Relaxed surfaces of SnSrCa2Te4 (Cm)

Miller indices refer to the conventional cell with roughly a = 9.2 Å, b = 9.2 Å, c = 6.5 Å, beta = 89.9°. A slab's termination, or an adsorbate's site, needn't be the most stable one. Unless it was free, the lattice is the bulk crystal's, which may come from another functional.

A (001) slab (4 Ca, 2 Sn, 2 Sr and 8 Te atoms), relaxed in r2SCAN with the first 8 atoms held:
16
Lattice="6.4988 0 0 -0.0171 6.4988 0 0 0 25.1192" pbc="T T F"
Te 3.243 3.248 10.94
Ca -0.008 3.258 10.937
Te -0.016 6.498 10.898
Ca 3.224 6.498 10.937
Sr 3.252 3.238 14.179
Te 0.007 3.312 14.184
Te 3.169 6.483 14.184
Sn 0.132 6.35 14.288
Sr 3.247 3.244 7.686
Te 0.009 3.339 7.773
Te 3.143 6.481 7.773
Sn 0.197 6.286 7.921
Ca 0.017 3.223 17.267
Ca 3.258 6.473 17.267
Te 0.02 6.461 17.405
Te 3.269 3.222 17.58

A (010) slab (6 Ca, 3 Sn, 3 Sr and 12 Te atoms), relaxed in r2SCAN:
24
Lattice="6.4789 0 0 0.0318 9.2028 0 0 0 29.1541" pbc="T T F"
Te 0.069 2.23 7.641
Ca 3.276 2.255 8.128
Sn 0.18 0.289 9.92
Sr 6.491 4.575 9.949
Te 3.251 4.623 10.014
Te 3.166 9.195 10.077
Te 6.45 2.22 12.163
Ca 3.2 2.288 12.287
Te 6.487 6.803 12.347
Ca 3.235 6.879 12.294
Te 3.163 4.596 14.577
Sn 0.154 4.799 14.577
Te 3.242 9.193 14.577
Sr 6.48 9.184 14.577
Te 6.487 6.803 16.807
Ca 3.2 2.288 16.867
Ca 3.235 6.879 16.86
Te 6.45 2.22 16.991
Te 3.251 4.623 19.141
Te 3.166 9.195 19.077
Sn 0.18 0.289 19.234
Sr 6.491 4.575 19.205
Ca 3.276 2.255 21.026
Te 0.069 2.23 21.514

A (001) slab (4 Ca, 2 Sn, 2 Sr and 8 Te atoms), relaxed in r2SCAN with the first 8 atoms held:
16
Lattice="6.4988 0 0 -0.0171 6.4988 0 0 0 25.2694" pbc="T T F"
Sr 3.252 3.238 10.981
Te 0.007 3.312 10.986
Te 3.169 6.483 10.986
Sn 0.132 6.35 11.091
Ca 0.008 3.242 14.218
Te 3.259 3.232 14.221
Te 0 6.482 14.179
Ca 3.239 6.482 14.218
Te 3.256 3.234 7.595
Te -0.002 6.483 7.842
Ca 0.005 3.242 7.893
Ca 3.239 6.485 7.893
Sn 0.221 6.262 17.199
Te 0.026 3.326 17.385
Te 3.156 6.464 17.385
Sr 3.263 3.227 17.462

A (110) slab (4 Ca, 2 Sn, 2 Sr and 8 Te atoms), relaxed in r2SCAN with the first 8 atoms held:
16
Lattice="6.4789 0 0 0.0159 6.4988 0 0 0 25.1505" pbc="T T F"
Te 0.005 0.008 10.878
Ca 3.238 0.002 10.94
Sr 0.008 3.253 10.952
Te 3.248 3.252 10.95
Te 3.206 0.01 14.199
Te 0.021 3.188 14.206
Ca 3.253 3.25 14.199
Sn 0.118 0.15 14.339
Te 0.041 3.147 7.626
Te 3.179 0.008 7.793
Ca 3.25 3.228 7.824
Sn 0.232 0.22 7.874
Ca 3.271 0.027 17.25
Sr 0.035 3.287 17.415
Te 0.041 0.044 17.497
Te 3.275 3.278 17.485

A (130) slab (8 Ca, 4 Sn, 4 Sr and 16 Te atoms), relaxed in r2SCAN with the first 16 atoms held:
32
Lattice="6.4789 0 0 0.0478 14.5471 0 0 0 28.4518" pbc="T T F"
Te 0.053 13.075 11.983
Ca 3.285 13.097 12.042
Te 3.222 5.828 12.051
Sn 0.134 6.016 12.113
Te 0.021 2.86 13.54
Ca 3.253 2.912 13.507
Sr 0.04 10.197 13.503
Te 3.28 10.195 13.503
Te 0.037 7.261 14.887
Ca 3.269 7.283 14.945
Te 3.206 0.014 14.954
Sn 0.118 0.201 15.016
Sr 0.024 4.383 16.407
Te 3.264 4.381 16.406
Te 0.053 11.592 16.444
Ca 3.285 11.645 16.41
Te 0.132 14.397 7.675
Ca 3.341 14.272 8.107
Te 3.199 11.507 9.271
Sn 0.239 11.829 9.266
Sr 0.035 1.435 10.55
Te 3.274 1.433 10.633
Te 6.505 8.549 10.589
Ca 3.254 8.674 10.786
Ca 3.275 1.477 17.625
Te 0.044 1.489 17.847
Te 3.208 8.822 17.818
Sn 0.253 9.056 18.001
Sr 0.091 13.119 19.278
Te 3.33 13.279 19.308
Ca 3.345 10.408 20.346
Te 0.138 10.211 20.783
